Relaxed point defects in Zn3S2F2 (C2/c)

Each is one defect in a periodic cell, named by the atoms that it adds and removes. Nearby atoms may have rearranged, and its site needn't be the most stable one. Unless it was free, the lattice is the bulk crystal's, which may come from another functional.

O in place of one F atom (F31OS32Zn48, charge -1), loosely relaxed in r2SCAN+rVV10:
112
Lattice="-10.7504 0 -0.0048 -5.3752 10.7491 -0.0024 1.7257 0 -15.7445" pbc="T T T"
O -7.882 2.488 -15.323
F -2.568 2.445 -15.167
F -10.547 5.096 -15.168
F -5.273 5.102 -15.151
F -2.541 7.761 -15.162
F -5.251 10.486 -15.163
F -10.67 10.554 -15.159
F -7.963 7.823 -15.149
Zn -1.368 0.946 -14.453
Zn -6.91 1.072 -14.516
Zn -9.289 3.473 -14.516
Zn -12.084 6.231 -14.457
Zn -9.503 9.029 -14.455
Zn -4.038 8.979 -14.466
Zn -4.11 3.581 -14.423
Zn -6.8 6.275 -14.425
S -5.407 7.638 -13.166
S -8.096 10.335 -13.163
S -5.407 2.241 -13.103
S -0.021 2.279 -13.143
S -2.723 4.937 -13.148
S -8.111 4.953 -13.101
S -10.786 7.63 -13.148
S -13.464 10.324 -13.149
Zn -9.448 0.915 -11.834
Zn -4.067 0.906 -11.809
Zn -6.753 3.604 -11.817
Zn -1.372 3.598 -11.824
Zn -9.449 6.287 -11.807
Zn -4.069 6.291 -11.833
Zn -12.134 8.981 -11.835
Zn -6.757 8.98 -11.841
S -8.104 2.251 -10.477
S -2.714 2.252 -10.478
S -10.796 4.942 -10.47
S -5.405 4.95 -10.475
S -8.094 7.638 -10.481
S -2.727 7.631 -10.484
S -10.788 10.305 -10.476
S -5.417 10.316 -10.484
Zn -6.757 0.899 -9.191
Zn -1.382 0.897 -9.175
Zn -9.444 3.584 -9.187
Zn -4.062 3.584 -9.192
Zn -12.138 6.275 -9.184
Zn -6.757 6.277 -9.185
Zn -9.44 8.962 -9.181
Zn -4.072 8.961 -9.188
F -5.593 2.429 -8.461
F -8.294 5.126 -8.454
F -10.981 7.812 -8.451
F -13.664 10.492 -8.457
F -10.971 2.427 -8.449
F -2.919 5.125 -8.446
F -5.612 7.826 -8.443
F -8.296 10.505 -8.44
F -6.101 0.249 -7.307
F -0.726 0.24 -7.296
F -8.794 2.942 -7.301
F -3.41 2.931 -7.31
F -11.487 5.635 -7.3
F -6.112 5.638 -7.304
F -8.79 8.315 -7.305
F -3.413 8.307 -7.306
Zn -10.324 1.785 -6.568
Zn -4.945 1.786 -6.576
Zn -7.644 4.481 -6.575
Zn -2.272 4.476 -6.571
Zn -10.328 7.167 -6.576
Zn -4.956 7.171 -6.569
Zn -13.01 9.846 -6.578
Zn -7.637 9.846 -6.56
S -8.98 0.423 -5.284
S -3.605 0.434 -5.266
S -11.673 3.129 -5.288
S -6.291 3.127 -5.293
S -8.976 5.829 -5.278
S -3.62 5.804 -5.277
S -11.661 8.499 -5.272
S -6.296 8.494 -5.255
Zn -7.634 1.775 -3.955
Zn -10.323 4.471 -3.952
Zn -13.006 7.129 -3.954
Zn -2.256 1.782 -3.925
Zn -4.981 4.476 -3.928
Zn -7.633 7.143 -3.905
Zn -10.326 9.842 -3.923
Zn -4.94 9.834 -3.917
S -8.992 3.112 -2.679
S -6.306 0.431 -2.598
S -0.886 0.463 -2.612
S -3.626 3.136 -2.638
S -11.658 5.814 -2.605
S -6.319 5.786 -2.56
S -14.344 8.46 -2.635
S -8.97 8.516 -2.589
Zn -4.936 1.793 -1.308
Zn -7.706 4.398 -1.261
Zn -2.221 4.437 -1.288
Zn -4.915 7.135 -1.297
Zn -10.318 7.18 -1.287
Zn -13.046 9.858 -1.284
Zn -7.59 9.88 -1.307
Zn -10.306 1.791 -1.217
F -9.282 0.021 -0.597
F -3.767 0.275 -0.587
F -12.062 2.828 -0.603
F -6.463 2.932 -0.573
F -3.742 5.599 -0.577
F -9.161 5.658 -0.571
F -11.857 8.341 -0.577
F -6.424 8.337 -0.6

O in place of one F atom (F31OS32Zn48, charge +1), relaxed in r2SCAN+rVV10:
112
Lattice="-10.7504 0 -0.0048 -5.3752 10.7491 -0.0024 1.7257 0 -15.7445" pbc="T T T"
O -7.815 2.558 -15.368
F -2.546 2.46 -15.171
F -10.53 5.075 -15.175
F -7.943 7.832 -15.16
F -2.552 7.768 -15.161
F -5.203 10.547 -15.182
F -10.684 10.569 -15.174
F -5.267 5.098 -15.148
Zn -1.355 0.96 -14.456
Zn -6.873 1.097 -14.536
Zn -9.277 3.494 -14.529
Zn -12.079 6.237 -14.472
Zn -9.496 9.033 -14.469
Zn -4.032 9.004 -14.47
Zn -4.086 3.587 -14.431
Zn -6.786 6.29 -14.441
S -10.786 7.635 -13.158
S -5.401 7.654 -13.171
S -8.096 10.347 -13.175
S -13.446 10.362 -13.166
S -5.411 2.267 -13.099
S 0.005 2.293 -13.149
S -2.712 4.943 -13.145
S -8.089 4.957 -13.104
Zn -9.434 0.927 -11.824
Zn -4.062 0.904 -11.804
Zn -6.742 3.627 -11.781
Zn -1.365 3.597 -11.818
Zn -9.452 6.298 -11.805
Zn -4.066 6.302 -11.837
Zn -12.134 8.994 -11.841
Zn -6.756 8.995 -11.84
S -8.096 2.263 -10.47
S -2.714 2.255 -10.487
S -10.797 4.955 -10.474
S -5.392 4.97 -10.465
S -8.092 7.648 -10.493
S -2.722 7.642 -10.5
S -10.784 10.309 -10.486
S -5.409 10.327 -10.497
Zn -6.754 0.899 -9.175
Zn -1.381 0.896 -9.169
Zn -9.446 3.598 -9.169
Zn -4.055 3.589 -9.173
Zn -12.145 6.296 -9.167
Zn -6.754 6.301 -9.167
Zn -9.441 8.962 -9.169
Zn -4.071 8.963 -9.18
F -10.975 2.43 -8.456
F -5.589 2.433 -8.457
F -8.293 5.145 -8.452
F -13.663 10.488 -8.46
F -2.923 5.143 -8.442
F -10.986 7.83 -8.445
F -5.614 7.846 -8.438
F -8.297 10.508 -8.445
F -6.093 0.243 -7.311
F -0.722 0.237 -7.302
F -3.405 2.938 -7.306
F -8.795 2.952 -7.3
F -11.481 5.639 -7.302
F -6.101 5.636 -7.303
F -8.78 8.306 -7.307
F -3.398 8.288 -7.313
Zn -10.325 1.786 -6.582
Zn -4.944 1.786 -6.583
Zn -7.64 4.485 -6.58
Zn -2.269 4.486 -6.576
Zn -10.322 7.165 -6.574
Zn -4.948 7.168 -6.571
Zn -12.995 9.829 -6.592
Zn -7.633 9.844 -6.571
S -8.975 0.416 -5.299
S -3.605 0.436 -5.271
S -11.669 3.134 -5.289
S -6.291 3.128 -5.28
S -8.968 5.825 -5.263
S -3.617 5.807 -5.259
S -11.662 8.493 -5.261
S -6.292 8.491 -5.253
Zn -7.625 1.747 -3.974
Zn -2.264 1.791 -3.952
Zn -10.335 4.476 -3.957
Zn -4.979 4.481 -3.918
Zn -13.01 7.139 -3.932
Zn -7.621 7.142 -3.902
Zn -10.32 9.841 -3.931
Zn -4.932 9.835 -3.938
S -8.991 3.098 -2.669
S -6.306 0.425 -2.596
S -0.874 0.483 -2.631
S -3.616 3.128 -2.629
S -11.653 5.812 -2.594
S -14.367 8.464 -2.616
S -8.952 8.528 -2.591
S -6.337 5.767 -2.542
Zn -4.933 1.79 -1.296
Zn -2.219 4.425 -1.281
Zn -4.942 7.125 -1.278
Zn -10.309 7.187 -1.285
Zn -13.06 9.859 -1.281
Zn -7.585 9.895 -1.295
Zn -10.324 1.777 -1.203
Zn -7.721 4.37 -1.213
F -9.305 0.074 -0.588
F -3.763 0.269 -0.577
F -12.021 2.803 -0.585
F -6.472 2.901 -0.552
F -9.178 5.64 -0.563
F -3.731 5.602 -0.571
F -11.848 8.355 -0.579
F -6.443 8.351 -0.585

O in place of one F atom (F31OS32Zn48, atomic moments summing to 0.8 μB), loosely relaxed in r2SCAN+rVV10:
112
Lattice="-10.7504 0 -0.0048 -5.3752 10.7491 -0.0024 1.7257 0 -15.7445" pbc="T T T"
O -7.862 2.504 -15.361
F -2.563 2.45 -15.169
F -10.541 5.073 -15.168
F -5.254 5.112 -15.152
F -7.956 7.814 -15.154
F -2.544 7.768 -15.161
F -5.225 10.518 -15.18
F -10.681 10.554 -15.17
Zn -1.364 0.949 -14.451
Zn -6.867 1.064 -14.532
Zn -9.301 3.494 -14.53
Zn -12.089 6.232 -14.456
Zn -9.496 9.022 -14.456
Zn -4.042 8.983 -14.462
Zn -4.096 3.587 -14.421
Zn -6.788 6.277 -14.429
S -0.004 2.28 -13.154
S -10.787 7.627 -13.156
S -5.409 7.641 -13.166
S -13.46 10.347 -13.169
S -8.099 10.338 -13.173
S -5.421 2.258 -13.11
S -8.094 4.935 -13.114
S -2.718 4.935 -13.143
Zn -9.449 0.91 -11.827
Zn -4.07 0.903 -11.811
Zn -6.754 3.602 -11.784
Zn -1.367 3.593 -11.819
Zn -9.452 6.283 -11.813
Zn -4.068 6.292 -11.832
Zn -12.137 8.986 -11.843
Zn -6.761 8.983 -11.838
S -8.107 2.247 -10.472
S -2.721 2.252 -10.484
S -10.793 4.941 -10.475
S -5.403 4.954 -10.472
S -8.098 7.633 -10.49
S -2.726 7.635 -10.49
S -10.792 10.307 -10.482
S -5.419 10.316 -10.487
Zn -6.757 0.898 -9.184
Zn -1.384 0.895 -9.176
Zn -9.446 3.585 -9.183
Zn -4.064 3.584 -9.183
Zn -12.137 6.278 -9.184
Zn -6.761 6.279 -9.18
Zn -9.445 8.958 -9.181
Zn -4.074 8.961 -9.186
F -10.978 2.428 -8.453
F -5.598 2.435 -8.452
F -13.665 10.489 -8.458
F -8.299 5.131 -8.45
F -2.915 5.125 -8.449
F -10.983 7.814 -8.449
F -5.613 7.823 -8.445
F -8.298 10.499 -8.447
F -0.731 0.245 -7.297
F -6.101 0.25 -7.305
F -8.8 2.947 -7.3
F -3.417 2.936 -7.302
F -11.481 5.633 -7.301
F -6.112 5.633 -7.299
F -8.787 8.303 -7.304
F -3.413 8.305 -7.305
Zn -10.329 1.788 -6.579
Zn -4.954 1.79 -6.575
Zn -7.644 4.48 -6.579
Zn -2.27 4.479 -6.576
Zn -10.325 7.161 -6.573
Zn -4.955 7.168 -6.574
Zn -13.004 9.84 -6.585
Zn -7.64 9.846 -6.571
S -8.979 0.428 -5.288
S -3.611 0.432 -5.272
S -11.67 3.128 -5.282
S -6.309 3.125 -5.27
S -8.975 5.811 -5.256
S -3.618 5.804 -5.274
S -11.662 8.494 -5.268
S -6.298 8.494 -5.259
Zn -13.01 7.134 -3.951
Zn -7.628 1.747 -3.949
Zn -2.28 1.789 -3.947
Zn -10.348 4.477 -3.944
Zn -4.973 4.476 -3.932
Zn -7.63 7.149 -3.907
Zn -10.329 9.842 -3.929
Zn -4.932 9.828 -3.939
S -6.307 0.426 -2.586
S -0.889 0.468 -2.635
S -8.999 3.1 -2.625
S -3.625 3.132 -2.627
S -11.662 5.817 -2.591
S -6.317 5.784 -2.563
S -14.356 8.461 -2.629
S -8.964 8.525 -2.589
Zn -4.938 1.794 -1.299
Zn -2.227 4.434 -1.289
Zn -4.922 7.134 -1.284
Zn -10.312 7.182 -1.284
Zn -13.048 9.843 -1.288
Zn -7.594 9.883 -1.297
Zn -10.349 1.747 -1.208
Zn -7.679 4.418 -1.246
F -9.288 0.058 -0.602
F -3.763 0.276 -0.584
F -12.031 2.814 -0.601
F -6.474 2.924 -0.561
F -9.16 5.645 -0.57
F -3.738 5.601 -0.569
F -11.853 8.341 -0.572
F -6.431 8.345 -0.595
